Relaxed structures from a DFT study of Ta(NtBu)(NEt2)3 adsorbed on β-Si3N4(0001) with 6.0 OH and 6.0 NH per nm²

They can include metastable forms and reference structures, such as a clean host or a free molecule. Learned potentials proposed many of the starting structures, and made any amorphous part.

A slab (C16H75N64O9Si45Ta), relaxed in r2SCAN+rVV10 with the first 60 atoms held:
210
Lattice="13.1581 0 0 -6.5791 11.3953 0 0 0 32" pbc="T T F"
H 10.907 0.976 5
H 6.859 1.361 5
H 1.971 1.461 5
H 4.328 4.775 5
H 0.28 5.159 5
H 8.55 5.26 5
H -2.251 8.573 5
H 6.859 8.957 5
H 1.971 9.058 5
H 4.546 1.866 5.36
H -0.657 2.727 5.36
H 9.268 3.005 5.359
H -2.033 5.664 5.36
H 5.922 6.525 5.36
H 2.689 6.803 5.359
H 4.546 9.463 5.36
H -0.657 10.323 5.36
H -3.89 10.602 5.359
N 8.772 0 6.197
Si 10.487 0.212 6.197
Si 7.731 1.379 6.197
Si 1.52 2.207 6.197
N -0.203 2.392 6.197
N 4.609 2.426 6.197
N 8.752 2.779 6.197
N 2.193 3.798 6.197
Si 3.908 4.011 6.197
Si 1.152 5.177 6.197
Si 8.099 6.006 6.197
N -1.97 6.225 6.197
N 6.376 6.191 6.197
N 2.173 6.577 6.197
N -4.386 7.597 6.197
Si -2.672 7.809 6.197
Si 7.731 8.975 6.197
Si 1.52 9.804 6.197
N -0.203 9.989 6.197
N 4.609 10.023 6.197
N -4.406 10.375 6.197
N 4.386 0 7.649
N 10.985 1.02 7.649
N 1.97 1.372 7.649
N 6.782 1.406 7.649
Si 5.059 1.591 7.649
Si -1.152 2.42 7.649
Si 9.251 3.586 7.649
N -2.193 3.799 7.649
N 4.406 4.818 7.649
N 0.203 5.205 7.649
N 8.549 5.171 7.649
Si -1.52 5.389 7.649
Si 5.427 6.218 7.649
Si 2.672 7.384 7.649
N 4.386 7.597 7.649
N -2.173 8.617 7.649
N 1.97 8.969 7.649
N 6.782 9.003 7.649
Si 5.059 9.188 7.649
Si -1.152 10.017 7.649
Si -3.908 11.183 7.649
Si 10.492 0.198 9.093
Si 7.737 1.383 9.109
Si 1.506 2.211 9.099
N -0.219 2.404 9.094
N 4.61 2.412 9.102
N 8.762 2.789 9.1
N 2.189 3.8 9.121
Si 3.911 4.001 9.1
Si 1.159 5.19 9.099
Si 8.082 6.006 9.1
N -1.967 6.206 9.101
N 6.357 6.196 9.101
N 2.182 6.592 9.1
N -4.385 7.596 9.128
Si -2.663 7.796 9.098
Si 7.743 8.989 9.097
Si 1.507 9.805 9.097
N -0.217 9.987 9.096
N 4.618 10.006 9.1
N -4.393 10.389 9.1
N 2.198 11.39 9.115
N 11.004 0.998 10.538
Si -1.168 2.417 10.55
N 4.376 4.821 10.546
N 4.392 0 10.638
N 1.944 1.378 10.552
N 6.807 1.4 10.555
Si 5.091 1.595 10.571
Si 9.227 3.593 10.571
N 0.218 5.233 10.554
N 8.514 5.172 10.555
Si -1.506 5.383 10.562
Si 5.404 6.203 10.559
Si 2.667 7.402 10.561
N -2.153 8.588 10.551
N 1.94 8.97 10.553
N 6.806 9.027 10.553
Si 5.084 9.185 10.56
Si -1.16 10.011 10.558
Si -3.9 11.21 10.558
N 10.951 3.8 10.661
N 4.386 7.604 10.662
N -0.169 2.454 11.948
N 4.61 2.471 11.947
Si 10.474 0.223 11.994
Si 1.539 2.216 12.022
N 8.743 2.729 11.989
Si 3.906 4.002 12.022
Si 1.158 5.156 12.018
Si 8.107 6.017 12.018
N -2.019 6.234 11.977
N 6.405 6.23 11.968
N 2.184 6.536 11.978
Si -2.683 7.82 12.015
Si 7.741 8.961 12.016
Si 1.536 9.826 12.011
N -0.174 10.033 11.981
N 4.58 10.04 11.971
N -4.384 10.331 11.965
N 8.789 0 12.14
Si 7.675 1.352 12.081
N 2.199 3.797 12.165
N -4.382 7.596 12.169
H 9.545 2.607 12.608
H -0.466 3.182 12.597
H -2.517 5.611 12.614
H 2.974 6.415 12.614
H 6.098 6.95 12.62
H 4.086 9.419 12.612
H -3.603 10.245 12.616
H -0.419 10.841 12.573
H 5.088 2.097 12.776
H 11.89 1.448 13.118
H 8.459 4.199 13.138
H -1.299 9.095 13.091
H 1.787 0.38 13.155
H 5.287 5.198 13.209
H -0.589 5.752 13.173
H 1.885 8.016 13.182
H 6.011 9.568 13.193
O 10.989 1.101 13.28
O 1.902 1.331 13.336
O 6.688 1.255 13.318
O 4.376 4.877 13.325
O 0.162 5.146 13.317
O 8.614 5.152 13.31
O -2.179 8.706 13.294
O 6.754 8.95 13.32
O 2.04 8.97 13.319
H 3.785 0.733 14.55
H 7.272 1.189 14.765
H 9.56 0.723 14.87
H 6.343 3.367 14.863
H -4.066 9.948 14.972
H -1.817 10.793 15.108
H 8.821 2.911 15.16
H 2.476 2.455 15.279
H -1.001 7.347 15.296
H -0.16 9.651 15.338
C 3.966 0.091 15.419
H 2.016 10.75 15.388
H 3.891 3.442 15.641
C 8.93 0.354 15.68
N 7.718 1.227 15.753
C 6.864 3.555 15.804
H 7.172 4.601 15.825
C -3.862 10.683 15.754
H -4.737 11.329 15.842
C 8.079 2.66 15.928
C 3.052 2.906 16.086
H 1.002 8.589 16.06
C -1.038 7.902 16.233
C 0.002 9.011 16.221
H -2.045 8.308 16.341
N 4.473 0.901 16.533
H 6.164 3.386 16.626
H 2.411 3.635 16.587
H -3.731 10.142 16.694
H 8.555 2.785 16.902
H 3.957 10.968 16.855
C 9.728 0.297 16.969
H -0.854 7.199 17.047
Ta 6.264 0.391 17.127
C 3.528 1.866 17.092
H 10.183 1.259 17.209
N 0.013 9.859 17.418
H 2.662 1.334 17.51
H 2.534 11.383 17.819
H 4.032 2.353 17.929
H 1.556 7.531 17.976
H 2.411 9.004 18.444
N 6.522 1.188 18.68
C 1.565 8.359 18.686
C 0.26 9.145 18.669
H -0.576 8.466 18.883
H 7.394 3.697 19.055
H 5.646 3.648 19.32
H 0.268 9.891 19.465
C 6.613 3.366 19.741
H 1.729 7.937 19.68
C 6.688 1.848 19.944
H 8.854 1.789 19.856
C 8.054 1.472 20.528
H 4.595 1.643 20.469
H 8.127 0.391 20.66
H 6.742 3.889 20.692
C 5.57 1.394 20.89
H 5.614 0.313 21.035
H 8.205 1.951 21.498
H 5.666 1.88 21.863

A slab (C16H75N64O9Si45Ta), relaxed in r2SCAN+rVV10 with the first 60 atoms held:
210
Lattice="13.1581 0 0 -6.5791 11.3953 0 0 0 32" pbc="T T F"
H 10.907 0.976 5
H 6.859 1.361 5
H 1.971 1.461 5
H 4.328 4.775 5
H 0.28 5.159 5
H 8.55 5.26 5
H -2.251 8.573 5
H 6.859 8.957 5
H 1.971 9.058 5
H 4.546 1.866 5.36
H -0.657 2.727 5.36
H 9.268 3.005 5.359
H -2.033 5.664 5.36
H 5.922 6.525 5.36
H 2.689 6.803 5.359
H 4.546 9.463 5.36
H -0.657 10.323 5.36
H -3.89 10.602 5.359
N 8.772 0 6.197
Si 10.487 0.212 6.197
Si 7.731 1.379 6.197
Si 1.52 2.207 6.197
N -0.203 2.392 6.197
N 4.609 2.426 6.197
N 8.752 2.779 6.197
N 2.193 3.798 6.197
Si 3.908 4.011 6.197
Si 1.152 5.177 6.197
Si 8.099 6.006 6.197
N -1.97 6.225 6.197
N 6.376 6.191 6.197
N 2.173 6.577 6.197
N -4.386 7.597 6.197
Si -2.672 7.809 6.197
Si 7.731 8.975 6.197
Si 1.52 9.804 6.197
N -0.203 9.989 6.197
N 4.609 10.023 6.197
N -4.406 10.375 6.197
N 4.386 0 7.649
N 10.985 1.02 7.649
N 1.97 1.372 7.649
N 6.782 1.406 7.649
Si 5.059 1.591 7.649
Si -1.152 2.42 7.649
Si 9.251 3.586 7.649
N -2.193 3.799 7.649
N 4.406 4.818 7.649
N 0.203 5.205 7.649
N 8.549 5.171 7.649
Si -1.52 5.389 7.649
Si 5.427 6.218 7.649
Si 2.672 7.384 7.649
N 4.386 7.597 7.649
N -2.173 8.617 7.649
N 1.97 8.969 7.649
N 6.782 9.003 7.649
Si 5.059 9.188 7.649
Si -1.152 10.017 7.649
Si -3.908 11.183 7.649
N 8.772 0.001 9.122
Si 10.495 0.195 9.099
Si 7.74 1.392 9.097
Si 1.504 2.207 9.096
N -0.222 2.394 9.101
N 4.613 2.413 9.102
N 8.767 2.791 9.1
N 2.188 3.796 9.118
Si 3.908 4.002 9.104
Si 1.159 5.187 9.093
Si 8.089 6.009 9.098
N -1.964 6.209 9.099
N 6.361 6.19 9.102
N 2.182 6.588 9.096
N -4.385 7.6 9.119
Si -2.665 7.798 9.098
Si 7.738 8.987 9.102
Si 1.505 9.806 9.096
N -0.22 9.999 9.099
N 4.615 10.002 9.103
N -4.39 10.386 9.098
N 1.942 1.369 10.545
N 6.799 1.433 10.549
N 0.215 5.222 10.541
N 8.565 5.19 10.54
N -2.156 8.595 10.549
N 1.941 8.969 10.544
N 10.997 0.99 10.552
Si 5.076 1.601 10.57
Si -1.165 2.399 10.563
Si 9.248 3.609 10.561
N 4.387 4.803 10.557
Si -1.505 5.385 10.56
Si 5.419 6.194 10.569
Si 2.666 7.398 10.558
N 6.8 9.021 10.555
Si 5.08 9.172 10.567
Si -1.162 10.009 10.563
Si -3.911 11.194 10.562
N 4.388 0.009 10.671
N -2.188 3.794 10.666
N 4.382 7.589 10.655
N 6.441 6.176 11.926
Si 10.477 0.214 12.018
Si 7.738 1.357 12.008
Si 1.534 2.208 12.006
N -0.171 2.405 11.976
N 4.571 2.462 11.989
N 8.76 2.735 11.968
Si 3.891 4.049 12.043
Si 1.149 5.149 11.999
Si 8.12 6.015 12.012
N -2.002 6.243 11.974
N 2.168 6.532 11.969
Si -2.683 7.823 12.016
Si 7.722 8.94 12.031
Si 1.543 9.815 12.007
N -0.162 10.021 11.97
N 4.57 10.033 11.971
N -4.396 10.318 11.965
N 8.778 -0.001 12.146
N 2.182 3.786 12.144
N -4.375 7.594 12.15
H 4.078 1.833 12.624
H 9.531 2.645 12.628
H -0.466 3.139 12.621
H -2.496 5.625 12.619
H 2.964 6.4 12.599
H 4.117 9.41 12.639
H -3.619 10.216 12.619
H -0.455 10.749 12.621
H 5.936 6.271 12.8
H 1.9 0.402 13.183
H 11.85 1.407 13.224
H 5.989 1.915 13.163
H 8.436 4.238 13.24
H -0.588 5.743 13.181
H 1.918 8.015 13.171
H -1.306 9.027 13.21
O 10.939 1.082 13.323
O 6.739 1.307 13.299
O 2.066 1.356 13.3
O 4.311 5.012 13.272
O 0.147 5.111 13.292
O 8.642 5.184 13.322
O -2.215 8.696 13.315
O 2.07 8.97 13.301
H 6.038 9.581 13.264
O 6.78 8.963 13.358
H 4.244 4.779 14.296
H 0.051 7.559 14.627
H 5.582 2.988 14.688
H 6.412 4.988 15.028
H 1.012 2.547 15.133
H 3.93 2.522 15.127
H 2.03 6.174 15.059
H 4.928 7.03 15.137
H 1.131 4.27 15.323
H -1.21 3.707 15.405
C 4.845 2.997 15.5
H 2.36 7.83 15.506
C 0.284 7.276 15.655
N 4.54 4.415 15.782
C 1.766 6.954 15.792
C 0.867 3.352 15.863
C 5.788 5.198 15.909
H -0.331 6.414 15.92
C 5.522 6.689 15.99
H 6.461 7.244 15.983
H 0.951 0.595 16.235
H 5.614 1.163 16.323
C -0.599 3.435 16.269
H -0.001 8.114 16.291
H 2.697 0.654 16.485
H -0.97 2.481 16.647
C 5.402 2.181 16.659
H 6.362 4.878 16.786
H 4.978 6.947 16.903
C 1.731 0.696 16.992
H 6.334 2.606 17.035
N 1.801 3.184 16.978
H -0.744 4.191 17.044
N 2.168 6.492 17.12
Ta 3.03 4.709 17.204
H 2.241 9.329 17.154
H 4.691 2.135 17.486
H -4.925 11.231 17.66
C 1.594 1.99 17.787
H 3.677 8.661 17.938
C 2.597 8.787 18.033
C 1.904 7.44 18.2
H 0.606 2.021 18.267
H 0.822 7.6 18.299
H 2.332 2.011 18.59
N 3.735 4.585 18.826
H 2.401 9.414 18.905
H 2.235 6.969 19.125
H 6.277 3.804 19.206
H 6.159 5.562 19.386
C 5.927 4.606 19.859
H 4.434 2.313 20.077
C 4.416 4.482 20.086
H 4.17 6.581 20.568
C 4.098 3.125 20.725
H 6.469 4.545 20.806
H 3.022 3.023 20.88
C 3.943 5.609 21.011
H 2.865 5.543 21.169
H 4.599 3.026 21.691
H 4.442 5.547 21.982

A slab (C16H75N64O9Si45Ta), relaxed in r2SCAN+rVV10 with the first 60 atoms held:
210
Lattice="13.1581 0 0 -6.5791 11.3953 0 0 0 32" pbc="T T F"
H 10.907 0.976 5
H 6.859 1.361 5
H 1.971 1.461 5
H 4.328 4.775 5
H 0.28 5.159 5
H 8.55 5.26 5
H -2.251 8.573 5
H 6.859 8.957 5
H 1.971 9.058 5
H 4.546 1.866 5.36
H -0.657 2.727 5.36
H 9.268 3.005 5.359
H -2.033 5.664 5.36
H 5.922 6.525 5.36
H 2.689 6.803 5.359
H 4.546 9.463 5.36
H -0.657 10.323 5.36
H -3.89 10.602 5.359
N 8.772 0 6.197
Si 10.487 0.212 6.197
Si 7.731 1.379 6.197
Si 1.52 2.207 6.197
N -0.203 2.392 6.197
N 4.609 2.426 6.197
N 8.752 2.779 6.197
N 2.193 3.798 6.197
Si 3.908 4.011 6.197
Si 1.152 5.177 6.197
Si 8.099 6.006 6.197
N -1.97 6.225 6.197
N 6.376 6.191 6.197
N 2.173 6.577 6.197
N -4.386 7.597 6.197
Si -2.672 7.809 6.197
Si 7.731 8.975 6.197
Si 1.52 9.804 6.197
N -0.203 9.989 6.197
N 4.609 10.023 6.197
N -4.406 10.375 6.197
N 4.386 0 7.649
N 10.985 1.02 7.649
N 1.97 1.372 7.649
N 6.782 1.406 7.649
Si 5.059 1.591 7.649
Si -1.152 2.42 7.649
Si 9.251 3.586 7.649
N -2.193 3.799 7.649
N 4.406 4.818 7.649
N 0.203 5.205 7.649
N 8.549 5.171 7.649
Si -1.52 5.389 7.649
Si 5.427 6.218 7.649
Si 2.672 7.384 7.649
N 4.386 7.597 7.649
N -2.173 8.617 7.649
N 1.97 8.969 7.649
N 6.782 9.003 7.649
Si 5.059 9.188 7.649
Si -1.152 10.017 7.649
Si -3.908 11.183 7.649
N 8.771 0 9.121
Si 10.492 0.198 9.096
Si 7.738 1.39 9.099
Si 1.51 2.21 9.108
N -0.218 2.394 9.104
N 4.61 2.408 9.098
N 8.766 2.788 9.098
N 2.193 3.801 9.12
Si 3.913 3.996 9.093
Si 1.161 5.191 9.096
Si 8.086 6.008 9.097
N -1.967 6.207 9.098
N 6.361 6.193 9.096
N 2.186 6.591 9.1
N -4.383 7.596 9.115
Si -2.664 7.796 9.101
Si 7.739 8.984 9.095
Si 1.5 9.807 9.099
N -0.225 9.997 9.103
N 4.614 10.006 9.099
N -4.403 10.394 9.104
N 10.993 0.996 10.545
N 6.794 1.431 10.55
N 4.419 4.795 10.537
N 0.218 5.232 10.545
N 8.522 5.168 10.546
N 6.794 8.984 10.536
N 1.955 1.395 10.576
Si 5.071 1.584 10.562
Si -1.164 2.404 10.567
Si 9.246 3.601 10.56
Si -1.504 5.389 10.563
Si 5.416 6.207 10.556
Si 2.664 7.409 10.562
N -2.164 8.591 10.553
N 1.938 8.975 10.551
Si 5.082 9.181 10.561
Si -1.176 10.004 10.568
Si -3.93 11.2 10.577
N 4.375 0.002 10.664
N -2.192 3.798 10.663
N 4.384 7.596 10.662
N -4.46 10.325 11.938
Si 10.461 0.216 12.004
Si 7.727 1.361 12.015
Si 1.529 2.229 12.036
N -0.175 2.43 11.985
N 4.56 2.447 11.967
N 8.759 2.732 11.967
Si 3.889 4.027 11.999
Si 1.151 5.173 12.006
Si 8.119 6.006 12.013
N -2.014 6.245 11.967
N 6.412 6.21 11.968
N 2.177 6.546 11.971
Si -2.693 7.83 12.027
Si 7.728 8.941 12.005
Si 1.528 9.814 12.019
N -0.174 10.016 11.971
N 4.57 10.044 11.961
N 8.764 -0.001 12.143
N 2.192 3.819 12.144
N 8.771 7.583 12.136
H 4.101 1.826 12.633
H 9.535 2.633 12.623
H -0.489 3.153 12.633
H -2.481 5.622 12.627
H 2.949 6.449 12.63
H 6.127 6.952 12.609
H 4.138 9.422 12.643
H -0.491 10.712 12.645
H -4.007 10.599 12.802
H 5.304 5.245 13.116
H 11.822 1.411 13.223
H 6.019 1.975 13.231
H -0.575 5.756 13.223
O 10.906 1.097 13.301
O 6.749 1.34 13.324
O 2.055 1.381 13.335
H 8.462 4.228 13.254
O 4.397 4.914 13.271
O 0.167 5.132 13.307
O 8.638 5.18 13.324
H 1.869 8.039 13.258
O 6.75 8.838 13.311
H -1.31 8.966 13.282
O 2.049 8.991 13.33
H 6.084 9.539 13.339
O -2.225 8.653 13.35
H 1.746 1.653 14.219
H -1.836 3.955 14.489
H 6.418 11.252 14.612
H 1.767 6.063 14.985
H -4.227 11.118 15.049
H 9.318 2.578 15.107
H -2.275 6.115 15.149
H 11.717 2.383 15.178
H 3.73 3.924 15.164
H 3.508 6.201 15.264
C -1.859 3.359 15.418
H -0.577 6.53 15.451
C 6.228 10.941 15.643
C 2.526 6.354 15.715
H 6.142 9.853 15.671
C 9.846 3.184 15.848
H 9.321 4.137 15.937
C -1.543 6.351 15.926
H 2.414 7.417 15.939
H 5.282 11.384 15.96
H 3.444 2.451 16.09
H -4.497 9.728 16.1
C -4.457 10.819 16.072
C 3.588 3.53 16.174
N -0.983 3.95 16.424
H -1.872 7.279 16.398
C 0.792 0.029 16.54
N 0.843 1.473 16.482
H 5.693 3.285 16.556
H -3.643 11.155 16.719
H 9.783 2.661 16.804
N 2.365 4.076 16.763
C 4.842 3.81 16.994
H 5.091 4.873 17.015
C -1.443 5.232 16.956
C 2.364 5.521 16.98
Ta 0.682 3.135 17.169
H -2.42 5.104 17.444
H 1.414 5.789 17.464
H 3.144 5.792 17.706
H -0.759 5.535 17.759
H 4.722 3.467 18.025
H 7.116 9.873 18.045
C -6.046 10.964 17.981
H 11.486 1.762 18.337
H 6.144 11.325 18.331
H -5.271 11.356 18.644
H 10.966 3.296 19.032
N 0.578 3.131 19.178
C 11.387 2.319 19.272
H 3.04 1.866 19.417
H 2.328 4.248 19.435
H 10.679 1.781 19.905
C -0.438 2.459 19.983
C 1.746 3.501 19.98
H -0.092 1.464 20.297
C 2.658 2.329 20.33
H 2.131 1.564 20.902
H 3.509 2.666 20.926
H -0.587 3.037 20.907
H 1.398 3.984 20.905

A slab (C16H75N64O9Si45Ta), relaxed in r2SCAN+rVV10 with the first 60 atoms held:
210
Lattice="13.1581 0 0 -6.5791 11.3953 0 0 0 32" pbc="T T F"
H 10.907 0.976 5
H 6.859 1.361 5
H 1.971 1.461 5
H 4.328 4.775 5
H 0.28 5.159 5
H 8.55 5.26 5
H -2.251 8.573 5
H 6.859 8.957 5
H 1.971 9.058 5
H 4.546 1.866 5.36
H -0.657 2.727 5.36
H 9.268 3.005 5.359
H -2.033 5.664 5.36
H 5.922 6.525 5.36
H 2.689 6.803 5.359
H 4.546 9.463 5.36
H -0.657 10.323 5.36
H -3.89 10.602 5.359
N 8.772 0 6.197
Si 10.487 0.212 6.197
Si 7.731 1.379 6.197
Si 1.52 2.207 6.197
N -0.203 2.392 6.197
N 4.609 2.426 6.197
N 8.752 2.779 6.197
N 2.193 3.798 6.197
Si 3.908 4.011 6.197
Si 1.152 5.177 6.197
Si 8.099 6.006 6.197
N -1.97 6.225 6.197
N 6.376 6.191 6.197
N 2.173 6.577 6.197
N -4.386 7.597 6.197
Si -2.672 7.809 6.197
Si 7.731 8.975 6.197
Si 1.52 9.804 6.197
N -0.203 9.989 6.197
N 4.609 10.023 6.197
N -4.406 10.375 6.197
N 4.386 0 7.649
N 10.985 1.02 7.649
N 1.97 1.372 7.649
N 6.782 1.406 7.649
Si 5.059 1.591 7.649
Si -1.152 2.42 7.649
Si 9.251 3.586 7.649
N -2.193 3.799 7.649
N 4.406 4.818 7.649
N 0.203 5.205 7.649
N 8.549 5.171 7.649
Si -1.52 5.389 7.649
Si 5.427 6.218 7.649
Si 2.672 7.384 7.649
N 4.386 7.597 7.649
N -2.173 8.617 7.649
N 1.97 8.969 7.649
N 6.782 9.003 7.649
Si 5.059 9.188 7.649
Si -1.152 10.017 7.649
Si -3.908 11.183 7.649
Si 10.491 0.199 9.095
Si 7.736 1.384 9.11
Si 1.507 2.208 9.101
N -0.219 2.399 9.096
N 4.607 2.412 9.097
N 8.765 2.787 9.098
N 2.188 3.799 9.122
Si 3.91 4.001 9.097
Si 1.159 5.191 9.099
Si 8.082 6.007 9.098
N -1.966 6.206 9.101
N 6.357 6.198 9.1
N 2.18 6.594 9.1
N -4.385 7.597 9.129
Si -2.663 7.797 9.101
Si 7.741 8.99 9.098
Si 1.505 9.805 9.099
N -0.218 9.985 9.097
N 4.618 10.007 9.099
N -4.394 10.389 9.101
N 2.197 11.39 9.117
N 11 0.996 10.543
N 4.373 4.828 10.539
N 1.946 1.376 10.557
N 6.808 1.408 10.555
Si 5.089 1.594 10.563
Si -1.166 2.412 10.553
Si 9.234 3.592 10.565
N 0.219 5.23 10.554
N 8.513 5.169 10.55
Si -1.504 5.382 10.562
Si 5.401 6.208 10.554
Si 2.662 7.406 10.563
N -2.155 8.586 10.557
N 1.938 8.974 10.556
N 6.803 9.026 10.555
Si 5.08 9.187 10.56
Si -1.16 10.008 10.561
Si -3.9 11.207 10.56
N -2.187 11.393 10.636
N 10.957 3.798 10.66
N 4.383 7.606 10.662
N 4.6 2.472 11.932
Si 10.468 0.221 12.003
Si 1.543 2.21 12.029
N -0.165 2.448 11.951
N 8.756 2.733 11.987
Si 3.904 4.003 12.009
Si 1.157 5.153 12.018
Si 8.106 6.011 12.012
N -2.019 6.232 11.976
N 6.401 6.231 11.966
N 2.18 6.533 11.976
Si -2.684 7.816 12.022
Si 7.738 8.958 12.018
Si 1.534 9.831 12.018
N -0.175 10.034 11.982
N 4.569 10.037 11.97
N -4.385 10.327 11.969
Si 7.673 1.369 12.089
N 8.778 0.011 12.157
N 2.2 3.794 12.168
N 8.773 7.59 12.173
H 9.563 2.599 12.598
H -0.466 3.172 12.603
H -2.505 5.606 12.618
H 2.964 6.425 12.619
H 6.104 6.968 12.606
H 4.077 9.415 12.612
H -3.607 10.237 12.622
H -0.435 10.831 12.577
H 5.178 2.145 12.721
H 11.905 1.43 13.114
H 8.483 4.17 13.077
H -1.302 9.065 13.147
H 1.79 0.38 13.171
H 5.293 5.222 13.152
H -0.571 5.758 13.205
H 1.873 8.025 13.202
H 6.004 9.557 13.198
O 11.005 1.086 13.285
O 6.66 1.334 13.302
O 4.394 4.874 13.31
O 0.167 5.133 13.321
O 8.6 5.124 13.295
O -2.191 8.687 13.315
O 6.748 8.94 13.32
O 2.048 8.976 13.319
O 1.909 1.33 13.35
H 3.755 1.779 14.47
H 6.009 1.311 14.73
H 9.308 1.626 14.736
H 10.595 3.79 14.902
H -2.146 10.978 14.923
H 0.353 10.513 14.991
H 8.321 3.007 15.125
H 4.624 3.151 15.142
H 6.845 4.314 15.264
H 7.679 6.613 15.34
C 4.251 2.15 15.369
C 9.113 2.356 15.525
H 10.681 0.106 15.626
N 5.439 1.28 15.635
C 10.359 3.189 15.783
H 5.574 5.369 15.8
C -0.302 10.351 15.849
C -1.521 11.246 15.784
H -0.611 9.305 15.852
H 2.688 10.501 15.95
H 11.223 2.556 15.992
C 6.542 4.952 16.107
H 2.488 2.941 16.269
C 7.563 6.067 16.276
C 3.491 11.072 16.42
C 3.255 2.204 16.51
H 10.211 3.867 16.627
H 8.537 5.661 16.552
H 2.751 1.248 16.655
N 8.581 1.661 16.701
H -2.13 11.14 16.683
H 0.277 10.537 16.758
H 7.252 6.777 17.043
H 4.117 10.382 16.989
Ta 6.74 2.178 17.12
N 6.346 4.108 17.294
C 9.514 0.747 17.353
H 3.729 2.495 17.451
H 4.719 6.441 17.572
H 10.345 1.316 17.791
H 3.811 4.954 17.868
H 8.978 0.282 18.183
C 4.592 5.607 18.264
C 5.888 4.834 18.479
N 6.336 1.429 18.666
H 6.671 5.524 18.82
H -1.092 10.306 19.021
H 4.246 6.019 19.213
H 5.751 4.098 19.272
H 3.888 0.799 19.55
H 0.607 10.419 19.504
C -0.414 10.683 19.788
C 6.024 0.808 19.924
C 4.583 1.16 20.311
H 4.465 2.241 20.398
H 8.023 1.094 20.71
H -0.649 10.188 20.733
C 6.995 1.329 20.989
H 6.906 2.412 21.085
H 4.318 0.703 21.267
H 6.783 0.874 21.959
